Relaxed structures from a DFT study of anatase TiO2 with 2 Al for Ti and 1 O vacancy in 8 formula units; lowest arrangement found, (101) film at -2% biaxial strain

They can include metastable forms, forms that only their symmetry keeps from distorting, and reference structures, such as a clean host or a free molecule. Many lattices were held, and may come from another functional. Learned potentials proposed many of the starting structures, and made any amorphous part.

A crystal, started in the anatase structure (Al2Ti6O15), relaxed in PBEsol while clamped as a (101) film:
{"group": "P-1", "cell": {"a": 4.906, "b": 5.001, "c": 10.399, "alpha": 79.22, "beta": 83.05, "gamma": 87.68}, "sites": [["Al", "2i", 0.4105, 0.8829, 0.1323], ["O", "1c", 0, 0.5, 0], ["O", "2i", 0.0192, 0.1869, 0.5554], ["O", "2i", 0.0233, 0.5781, 0.6963], ["O", "2i", 0.0963, 0.0289, 0.1975], ["O", "2i", 0.3539, 0.8625, 0.9616], ["O", "2i", 0.4468, 0.4428, 0.8003], ["O", "2i", 0.4602, 0.3201, 0.4477], ["O", "2i", 0.465, 0.0255, 0.7066], ["Ti", "2i", 0.1716, 0.696, 0.8542], ["Ti", "2i", 0.1889, 0.1265, 0.3741], ["Ti", "2i", 0.3134, 0.3648, 0.6255]]}

A crystal, started in the anatase structure (Al2Ti6O15), relaxed in r2SCAN+rVV10 while clamped as a (101) film:
{"group": "P-1", "cell": {"a": 4.884, "b": 4.966, "c": 10.46, "alpha": 78.86, "beta": 82.87, "gamma": 87.74}, "sites": [["Al", "2i", 0.4099, 0.8793, 0.1311], ["O", "1c", 0, 0.5, 0], ["O", "2i", 0.0142, 0.1912, 0.5541], ["O", "2i", 0.0195, 0.5789, 0.6979], ["O", "2i", 0.0974, 0.0228, 0.1977], ["O", "2i", 0.3536, 0.8646, 0.9616], ["O", "2i", 0.4489, 0.4461, 0.8], ["O", "2i", 0.4605, 0.0256, 0.7081], ["O", "2i", 0.4645, 0.3153, 0.4494], ["Ti", "2i", 0.1714, 0.6996, 0.8541], ["Ti", "2i", 0.1928, 0.1248, 0.3737], ["Ti", "2i", 0.31, 0.3665, 0.6257]]}

A crystal, started in the anatase structure (Al2Ti6O15), relaxed in LDA while clamped as a (101) film:
{"group": "P-1", "cell": {"a": 4.846, "b": 4.926, "c": 10.371, "alpha": 78.67, "beta": 82.52, "gamma": 88.3}, "sites": [["Al", "2i", 0.4087, 0.8782, 0.1321], ["O", "1c", 0, 0.5, 0], ["O", "2i", 0.0154, 0.1907, 0.5535], ["O", "2i", 0.0176, 0.5753, 0.698], ["O", "2i", 0.0963, 0.0242, 0.2], ["O", "2i", 0.3518, 0.8625, 0.9625], ["O", "2i", 0.4482, 0.4471, 0.7973], ["O", "2i", 0.4585, 0.0214, 0.709], ["O", "2i", 0.4671, 0.3142, 0.4499], ["Ti", "2i", 0.1722, 0.7007, 0.8518], ["Ti", "2i", 0.1942, 0.1287, 0.3735], ["Ti", "2i", 0.3086, 0.3635, 0.6263]]}

A crystal, started in the anatase structure (2 Al, 15 O and 6 Ti atoms), relaxed in LDA while clamped as a (101) film:
23
Lattice="3.3655 3.5304 0.6592 3.4084 -3.4303 -0.1866 0.2388 -1.1307 -10.3025" pbc="T T T"
Ti 3.415 -0.806 -9.986
O 2.995 -2.62 -9.451
O 3.067 0.979 -9.166
O 0.855 -0.975 -8.467
O 4.01 -0.969 -8.161
Ti 3.746 -2.809 -7.638
Ti 3.803 0.793 -7.305
O 2.091 0.543 -6.697
O 5.39 0.148 -6.36
O 3.539 -1.948 -5.766
O 3.785 1.768 -5.43
Ti 5.34 -1.808 -5.155
Al 5.244 1.126 -4.632
O 5.11 -0.508 -3.877
O 2.033 0.472 -3.614
O 4.996 1.572 -2.874
Ti 1.675 -0.635 -2.265
Al 4.977 -0.061 -2.101
O 3.435 -0.77 -1.505
O 3.189 3.04 -1.249
O 1.559 0.557 -0.591
O 4.822 0.925 -0.392
Ti 3.207 -3.067 -0.21
